Relaxed structures: amorphous Nb87Zr13 oxide

A learned potential made each cell by melting and quenching, and DFT then relaxed it at 0 K.

A cell of the glass, with its volume free (Nb26O73Zr4), relaxed in r2SCAN+rVV10:
103
Lattice="11.5286 0 0 0 11.5286 0 0 0 11.5286" pbc="T T T"
O 2.782 1.268 0.121
Nb 10.845 2.152 0.15
O 9.429 9.52 0.215
O 4.891 4.734 0.302
O 7.188 3.082 0.377
O 11.473 5.978 0.397
O 0.581 8.71 0.432
Nb 2.472 9.01 0.536
O 9.548 0.714 0.585
O 4.111 7.768 0.615
O 6.254 9.381 0.839
O 2.571 5.701 1.239
Zr 10.824 10.593 1.225
O 0.325 1.029 1.307
O 10.654 3.544 1.449
Nb 6.305 4.275 1.488
O 7.027 0.484 1.561
Nb 0.775 4.555 1.589
O 2.294 10.652 1.725
O 7.339 5.757 1.874
Nb 2.437 1.282 2.023
O 1.912 3.107 2.245
Nb 7.383 10.188 2.229
O 2.416 8.355 2.432
O 4.212 1.164 2.545
Nb 3.592 6.699 2.693
O 9.201 10.497 2.668
O 5.075 5.53 2.842
O 7.662 8.266 2.797
O 6.027 3.06 2.887
O 0.036 9.815 2.961
O 0.495 5.481 3.141
O 4.887 7.965 3.15
Nb 6.55 6.947 3.416
Nb 6.02 1.214 3.499
Nb 2.007 9.993 3.638
O 6.33 10.737 3.615
O 1.616 0.564 3.651
O 7.927 1.671 4.061
O 2.748 6.147 4.257
O 3.584 10.339 4.459
O 7.51 5.89 4.645
Zr 10.351 10 4.611
O 1.39 8.312 4.737
O 10.356 0.412 4.83
O 10.475 6.867 4.76
Nb 0.933 6.398 4.878
O 11.421 2.541 5.05
O 5.261 1.131 5.125
Nb 9.381 2.19 5.098
O 8.402 9.756 5.141
O 6.198 8.011 5.195
O 9.216 4.059 5.305
O 0.914 10.54 5.339
Nb 0.799 1.025 5.631
Nb 9.109 6.007 5.702
O 0.741 4.83 5.903
O 2.577 1.124 6.182
Nb 7.278 8.967 6.296
Zr 4.069 11.254 6.318
O 10.785 9.167 6.441
O 8.233 7.366 6.727
O 8.898 1.616 6.779
O 1.149 7.048 6.828
Nb 1.111 8.937 6.768
O 6.057 10.477 6.841
O 2.856 9.761 6.909
O 11.514 0.8 7.389
O 9.975 5.651 7.361
Nb 0.072 4.779 7.703
O 10.454 3.297 8.07
O 1.489 3.409 8.121
O 7.896 9.661 8.237
O 4.668 0.229 8.346
Nb 9.726 1.602 8.547
O 0.885 9.449 8.646
Nb 6.548 11.104 8.737
O 7.656 1.126 8.862
O 2.163 0.68 9.1
O 10.02 11.272 9.111
O 0.427 5.818 9.234
Nb 0.502 11.204 9.19
O 5.483 9.548 9.51
O 3.834 2.409 9.741
O 10.35 8.045 9.747
Nb 1.981 2.768 9.752
O 0.073 1.74 9.855
O 2.772 4.684 9.982
O 4.988 6.777 9.984
Nb 8.826 9.182 10.009
Nb 3.907 0.517 10.194
O 9.278 2.377 10.34
O 7.524 7.881 10.431
O 7.686 10.73 10.435
O 5.716 0.596 10.608
Nb 0.29 7.162 10.588
O 2.209 7.447 10.591
Nb 5.724 8.373 10.861
O 3.32 10.227 10.901
O 0.367 10.877 10.939
Nb 3.644 5.887 10.968
Zr 7.693 1.219 11.251
O 0.977 3.441 11.312

A cell of the glass, with its volume free (Nb26O73Zr4), relaxed in r2SCAN+rVV10:
103
Lattice="11.7087 0 0 0 11.7087 0 0 0 11.7087" pbc="T T T"
O 9.557 3.63 0.164
O 3.205 4.467 0.236
O 5.562 8.541 0.305
Nb 3.225 1.38 0.433
Nb 11.448 2.838 0.567
O 0.405 4.631 0.668
O 1.492 2.169 0.779
Nb 5.061 3.919 0.939
O 9.953 6.444 0.923
O 0.932 7.033 0.975
Nb 5.075 10.244 1.05
O 6.969 3.757 1.286
Nb 8.449 4.951 1.389
Nb 1.487 8.914 1.351
O 0.617 10.694 1.526
O 9.345 11.119 1.454
O 3.694 11.655 1.465
O 3.217 9.076 1.708
O 10.725 1.672 1.837
O 4.21 2.589 1.826
O 4.941 5.256 2.28
Nb 11.313 5.928 2.33
O 6.345 10.437 2.416
O 10.149 4.467 2.464
Nb 11.083 11.605 2.533
O 7.839 5.953 2.753
Nb 8.247 10.576 2.814
O 0.8 8.598 3.116
O 1.241 5.471 3.166
O 8.332 8.784 3.197
O 10.482 7.038 3.557
O 10.189 10.532 3.756
O 8.023 0.444 3.873
O 0.471 0.566 3.999
Nb 5.109 5.774 4.139
O 6.161 7.236 4.292
Zr 8.266 7.188 4.409
O 3.397 6.149 4.811
Nb 11.63 8.395 4.841
O 9.7 2.479 4.948
O 2.432 3.466 4.911
Nb 1.727 5.149 5.014
O 8.801 5.32 5.116
O 5.832 4.515 5.214
O 11.487 4.643 5.18
Nb 8.138 1.468 5.464
O 6.322 1.866 5.601
O 9.875 8.249 5.62
O 0.597 9.979 5.629
O 0.822 7.065 5.693
Nb 0.747 0.213 5.828
Nb 9.893 4.134 5.951
O 2.491 0.716 6.298
O 0.476 2.175 6.312
O 7.603 7.518 6.453
O 8.519 0.09 6.635
O 8.144 3.194 6.718
Nb 2.431 2.682 6.81
O 4.214 3.076 7.033
Nb 6.168 3.313 6.955
O 1.708 4.747 6.999
O 10.125 6.099 7.226
O 11.134 0.183 7.253
Nb 9.076 7.653 7.443
O 10.853 3.833 7.835
O 6.229 5.011 7.941
O 9.586 9.41 8.065
Zr 0.254 5.768 8.159
Zr 11.51 1.981 8.289
Nb 9.198 11.281 8.406
O 6.317 2.254 8.473
O 1.774 2.398 8.55
O 0.179 7.824 8.542
O 1.379 10.478 8.604
O 4.508 0.02 8.817
O 9.458 1.568 8.757
O 3.695 8.932 8.891
O 8.368 7.002 9.176
O 7.601 11.289 9.249
Nb 3.089 10.736 9.418
O 8.258 4.279 9.456
O 5.797 7.243 9.58
Nb 0.005 9.433 9.574
O 1.572 5.305 9.719
Nb 6.71 5.574 9.656
O 10.654 11.044 9.713
Zr 6.032 0.898 9.939
O 10.773 5.74 9.943
Nb 8.987 2.799 10.204
O 11.151 2.333 10.48
Nb 4.432 8.167 10.47
O 2.517 0.411 10.683
O 10.244 8.526 10.695
O 5.602 4.683 10.802
Nb 9.593 6.828 10.758
O 7.655 1.837 10.906
O 4.701 2.081 11.11
O 1.116 9.258 11.06
O 3.808 9.973 11.054
O 3.111 7.109 11.199
Nb 1.899 5.621 11.469
O 7.865 5.943 11.466
O 5.953 11.311 11.585

A cell of the glass, with its volume free (Nb26O73Zr4), relaxed in r2SCAN+rVV10:
103
Lattice="11.1956 0 0 0 11.1956 0 0 0 11.1956" pbc="T T T"
O 2.024 3.976 0.028
O 4.596 2.468 0.127
Nb 10.524 8.928 0.311
Nb 4.044 8.627 0.438
Nb 6.699 2.724 0.556
O 3.62 6.642 0.659
O 2.752 10.354 0.793
O 8.081 1.394 0.924
O 9.437 10.245 0.93
O 10.061 7.113 0.984
Nb 4.048 0.691 1.148
O 5.23 9.858 1.206
O 0.239 2.958 1.477
Zr 7.25 10.554 1.528
O 5.854 1.051 1.589
Zr 10.088 1.252 1.63
O 3.652 4.577 1.839
O 2.819 1.965 1.856
O 0.48 8.622 1.953
Nb 1.876 3.562 2.121
O 7.063 3.724 2.147
O 3.106 8.363 2.19
O 0.44 0.23 2.337
O 1.449 5.737 2.349
O 7.578 8.692 2.463
Nb 11.025 6.692 2.58
Nb 3.537 6.451 2.746
O 5.312 7.064 2.741
Zr 1.752 10.063 2.755
O 9.376 2.639 3.01
O 9.951 5.227 3.001
O 8.681 0.066 3.118
O 3.639 11.116 3.098
Nb 8.417 4.113 3.444
O 6.18 10.688 3.571
Nb 6.81 7.645 3.798
O 4.931 2.352 3.909
O 7.702 6.09 3.891
O 2.042 3.412 3.986
O 3.949 5.201 4.189
O 11.065 7.427 4.343
O 2.584 7.279 4.368
Nb 4.766 0.469 4.561
O 1.365 9.784 4.718
Nb 7.82 10.954 4.712
Nb 3.81 3.488 4.889
O 8.02 3.555 5.176
O 7.459 9.105 5.217
O 5.562 7.562 5.397
O 6.676 1.155 5.45
O 3.314 1.322 5.536
Nb 1.361 8.052 5.462
O 4.87 10.262 5.89
O 9.211 11.023 5.956
O 5.368 4.069 6.081
O 0.258 1.044 6.269
Nb 7.104 2.833 6.739
O 2.916 3.513 6.695
Nb 5.846 8.832 6.707
O 10.845 8.927 6.936
O 3.5 6.101 6.963
O 1.096 6.806 7.024
O 2.567 8.798 6.992
Zr 1.949 1.633 7.099
Nb 10.63 10.817 7.219
O 7.976 1.595 7.728
Nb 4.306 4.634 7.714
O 5.465 2.487 7.832
O 8.034 4.098 7.835
O 7.316 8.01 7.889
O 6.584 10.463 7.892
O 9.823 5.982 8.11
O 4.822 8.019 8.091
Nb 2.754 7.424 8.234
O 3.373 0.761 8.338
O 5.914 5.472 8.338
Nb 10.82 7.465 8.319
O 1.128 10.992 8.288
O 0.998 2.689 8.583
O 9.511 10.946 8.705
Nb 7.628 0.073 9.108
Nb 6.411 7.072 9.208
O 3.736 3.546 9.291
Nb 4.619 1.788 9.385
Nb 8.835 4.736 9.411
O 3.614 5.944 9.429
O 1.174 7.323 9.414
O 9.911 8.318 9.742
O 3.153 8.927 9.893
Nb 2.231 10.808 9.905
O 6.477 1.504 9.955
O 10.547 4.325 10.101
O 7.927 6.246 10.055
O 4.299 0.109 10.44
Nb 0.572 2.853 10.374
O 2.005 1.291 10.628
O 8.017 3.527 10.616
O 0.674 9.935 10.65
O 7.347 10.285 10.644
O 5.59 7.88 10.688
O 10.512 1.561 10.803
Nb 3.881 4.805 11.028
O 5.689 4.592 11.093

A cell of the glass, with its volume free (Nb26O73Zr4), relaxed in r2SCAN+rVV10:
103
Lattice="11.3272 0 0 0 11.3272 0 0 0 11.3272" pbc="T T T"
Nb 7.344 1.711 0.006
Nb 3.941 8.828 0.011
O 0.108 6.976 0.059
Nb 6.58 6.386 0.363
O 7.927 7.853 0.545
O 1.937 9.131 0.704
O 8.603 2.645 0.817
O 4.809 10.206 0.801
O 7.918 5.112 0.901
O 10.477 9.453 0.93
O 1.942 2.458 1.182
Nb 1.668 7.112 1.296
O 5.986 1.313 1.375
Nb 3.931 1.946 1.547
O 10.74 3.859 1.649
Nb 8.762 9.169 1.564
O 7.693 10.741 1.634
O 3.594 7.549 1.697
O 1.8 5.29 1.87
O 5.974 6.498 2.12
O 4.723 3.471 2.344
Nb 8.77 4.198 2.33
Nb 1.016 3.641 2.388
Nb 5.836 10.921 2.476
O 4.022 0.449 2.651
O 1.164 7.839 2.9
O 5.985 9.031 2.856
O 9.021 2.345 3.219
O 9.647 5.643 3.212
O 9.009 8.505 3.245
Nb 4.892 7.569 3.37
O 7.377 4.318 3.567
O 2.591 3.009 3.73
O 0.165 2.737 3.957
O 4.106 5.737 3.959
O 3.473 8.75 3.97
Nb 4.242 3.951 4.13
O 6.207 0.077 4.211
O 1.215 10.423 4.325
Zr 9.495 7.092 4.65
Nb 1.731 8.729 4.616
O 1.178 5.001 4.693
Nb 9.598 1.938 4.889
O 5.701 3.293 5.116
O 0.103 7.649 5.113
O 10.421 0.193 5.177
O 7.738 6.259 5.223
O 5.503 7.513 5.169
Nb 1.31 3.17 5.525
O 9.11 3.797 5.536
Nb 7.274 4.551 5.574
O 1.909 1.346 5.837
O 8.072 1.437 5.791
O 3.277 3.64 6.043
O 2.388 7.285 6.056
O 9.001 8.596 6.106
Zr 6.341 0.564 6.208
Nb 0.858 6.134 6.226
Nb 0.68 11.311 6.181
O 4.343 0.895 6.428
O 10.986 2.459 6.361
O 10.271 5.942 6.42
O 1.522 9.612 6.656
O 5.835 5.278 6.85
O 0.938 4.36 7.13
Nb 5.245 7.285 7.054
O 4.236 8.838 7.149
O 6.892 10.299 7.14
Nb 4.147 2.477 7.339
Zr 10.065 4.016 7.528
O 7.986 4.428 7.535
O 6.045 2.326 7.611
Nb 8.293 9.067 7.669
O 0.151 0.302 7.935
O 6.789 7.783 7.905
Zr 2.491 8.426 8.128
O 0.953 6.905 8.173
O 9.265 10.576 8.232
O 3.833 6.645 8.379
O 9.315 2.423 8.531
O 2.848 1.931 8.576
O 4.53 4.089 8.726
Nb 6.488 4.229 8.72
O 9.395 7.954 9.025
Nb 9.959 0.787 9.147
O 10.373 5.267 9.188
Nb 10.885 6.987 9.542
O 0.66 9.04 9.515
O 0.275 2.199 9.747
O 6.82 5.698 9.744
O 3.391 9.398 9.658
Nb 3.591 5.419 10.018
O 8.129 0.575 10.145
O 6.681 3.016 10.174
Nb 1.979 2.132 10.275
O 2.296 4.121 10.293
O 2.674 6.945 10.74
O 10.568 0.119 10.776
O 1.806 0.253 10.829
O 5.428 7.776 10.9
Nb 0.627 10.116 11.014
O 3.992 1.86 11.075
O 4.835 5.218 11.319

A cell of the glass, with its volume free (Nb26O71Zr3), relaxed in r2SCAN+rVV10:
100
Lattice="11.444 0 0 0 11.444 0 0 0 11.444" pbc="T T T"
O 11.21 4.022 0.131
Nb 3.681 5.722 0.275
O 5.839 6.191 0.27
O 10.473 0.995 0.359
O 3.002 7.416 0.405
Zr 6.708 4.088 0.468
O 9.336 10.031 0.54
O 0.4 6.673 0.665
Nb 0.207 2.276 0.79
Nb 1.238 8.382 0.905
O 8.561 4.7 0.964
Nb 9.969 5.874 1.117
O 9.079 7.359 1.547
O 3.889 5.182 2.064
O 11.161 8.798 2.114
O 6.603 3.257 2.276
Nb 9.392 9.294 2.31
O 2.235 8.914 2.408
O 7.37 9.156 2.505
O 0.52 2.193 2.648
O 10.91 5.465 2.85
O 9.534 11.044 3.1
O 4.764 8.311 3.341
O 8.778 2.27 3.85
O 2.927 3.095 3.771
O 2.168 6.078 3.754
Nb 7.233 3.417 4.023
Nb 3.78 4.764 4.005
O 8.359 5.106 3.99
Nb 6.411 8.71 3.986
Zr 2.854 8.063 4.085
O 5.554 4.597 4.182
O 9.351 8.55 4.214
Nb 1.379 2.086 4.4
Nb 0.344 5.836 4.424
O 2.028 0.386 4.574
Nb 9.622 0.738 4.614
O 0.647 7.856 4.654
O 6.202 10.219 5.028
O 6.437 2.101 5.07
O 0.698 4.087 5.125
O 7.046 7.308 5.131
O 11.088 1.708 5.188
O 4.172 6.625 5.3
O 10.737 10.505 5.427
O 10.234 6.306 5.495
O 2.915 9.44 5.476
Nb 8.347 6.038 5.612
Nb 10.597 8.744 5.614
O 8.395 0.405 5.924
O 3.346 4.432 5.941
O 4.35 0.81 6.043
O 7.372 4.367 6.025
Zr 6.359 0.423 6.156
Nb 2.93 11.145 6.251
O 1.891 2.292 6.388
O 1.302 6.012 6.495
Nb 1.64 4.003 7.012
O 9.235 8.197 6.996
Nb 4.273 5.948 7.076
O 0.546 8.799 7.239
O 8.562 5.699 7.647
O 4.171 10.189 7.635
O 3.326 7.456 7.707
O 1.93 0.033 7.786
O 5.244 4.11 7.761
O 5.981 6.484 7.831
Nb 1.417 7.344 7.856
Nb 7.188 4.265 7.997
O 7.706 2.53 8.25
O 2.912 4.853 8.203
O 6.394 11.385 8.152
O 11.062 6.449 8.364
O 0.503 4.121 8.639
Nb 9.465 7.413 8.725
O 2.641 2.424 9.031
O 5.291 2.113 9.342
Nb 5.011 10.352 9.254
Nb 4.186 3.552 9.422
O 10.081 9.028 9.489
O 0.161 0.331 9.576
Nb 1.983 0.73 9.593
O 8.821 0.16 9.707
O 4.415 5.735 9.747
O 1.47 7.004 9.738
O 7.854 7.403 9.736
Nb 7.169 1.138 9.75
O 6.994 4.851 9.805
O 5.328 8.579 9.792
Nb 6.069 6.808 9.885
Nb 0.418 5.385 10.095
O 3.38 10.996 10.063
O 10.06 6.061 10.506
Nb 10.277 10.686 10.5
O 6.099 11.311 10.613
O 2.191 4.815 10.967
O 7.407 2.39 11.067
O 0.649 9.74 11.249
O 4.673 3.76 11.265
O 1.697 1.612 11.386

A cell of the glass, with its volume free (Nb26O73Zr4), relaxed in r2SCAN+rVV10:
103
Lattice="12.0624 0 0 0 12.0624 0 0 0 12.0624" pbc="T T T"
Nb 7.028 2.841 0.035
O 10.488 7.846 0.197
Nb 10.149 3.175 0.299
O 8.483 4.105 0.416
O 1.441 8.073 0.371
O 4.495 9.557 0.421
O 4.163 6.838 0.538
Zr 2.165 6.254 0.583
O 11.292 1.53 0.736
O 6.769 7.544 0.811
O 11.811 10.094 0.805
Nb 3.857 11.121 1.334
O 9.169 11.773 1.287
O 11.015 4.311 1.522
Nb 5.121 8.077 1.481
Nb 11.918 8.147 1.518
O 0.442 6.247 1.63
O 6.491 2.381 1.705
O 5.103 0.141 2.136
Nb 10.427 0.709 2.167
O 9.331 2.32 2.178
O 2.211 11.287 2.17
O 2.767 5.916 2.718
O 4.44 9.611 2.847
Nb 11.225 5.433 3.03
O 10.835 7.325 2.961
O 0.899 8.986 2.995
O 5.087 7.18 3.19
O 11.518 11.532 3.242
Nb 6.285 1.124 3.318
O 11.517 2.266 3.604
O 9.647 4.624 3.801
Nb 1.156 10.629 3.777
O 2.77 3.088 3.871
O 7.063 11.691 3.878
O 5.101 4.626 4.039
O 9.554 0.729 4.088
O 7.418 2.509 4.143
Nb 9.272 2.796 4.143
O 0.47 4.738 4.086
Nb 3.829 6.059 4.144
O 4.8 1.401 4.501
Nb 1.069 2.693 4.472
O 1.65 0.718 4.627
Nb 4.515 9.291 4.722
O 2.735 10.421 4.834
O 6.31 9.047 4.951
Nb 4.502 3.25 5.215
O 3.618 7.697 5.24
Nb 10.561 11.492 5.192
O 0.053 10.368 5.33
O 9.123 10.449 5.671
Zr 3.216 0.241 5.833
O 3.334 4.824 5.837
O 4.879 10.955 5.815
Zr 7.114 10.725 5.883
O 9.694 2.828 5.951
O 0.891 3.084 6.284
O 5.984 3.149 6.343
O 7.277 0.631 6.442
O 10.943 0.638 6.46
O 3.373 2.23 6.493
Nb 2.336 3.984 7.459
O 2.054 12.06 7.469
Nb 7.07 2.062 7.595
Nb 10.538 2.266 7.68
O 6.92 9.878 7.687
O 1.449 5.432 8.034
O 11.075 3.912 8.172
O 8.84 2.026 8.398
O 3.958 4.044 8.499
O 5.875 1.315 8.693
O 6.919 3.844 8.735
O 11.738 1.243 8.78
O 1.543 2.962 8.932
Nb 1.571 0.918 9.004
O 8.924 8.889 9.501
Nb 7.229 9.9 9.514
O 3.37 1.181 9.56
O 11.162 6.454 9.641
O 8.147 11.619 9.563
Nb 5.422 4.235 9.661
Zr 0.246 4.772 9.665
O 5.445 6.098 9.744
O 5.495 11 9.882
O 11.539 9.174 10.141
O 6.408 8.31 10.242
Nb 4.977 0.603 10.421
Nb 10.131 7.753 10.414
O 1.227 11.73 10.406
O 8.506 6.562 10.669
O 5.329 2.668 10.905
O 11.071 3.697 10.862
O 10.327 11.645 10.944
O 1.627 5.21 11.097
Nb 6.747 6.68 11.111
Nb 11.841 10.693 11.114
Nb 8.379 11.865 11.443
O 6.318 4.719 11.532
O 6.606 0.763 11.629
O 8.718 1.903 11.552
O 7.604 10.251 11.65
O 3.778 0.101 11.867
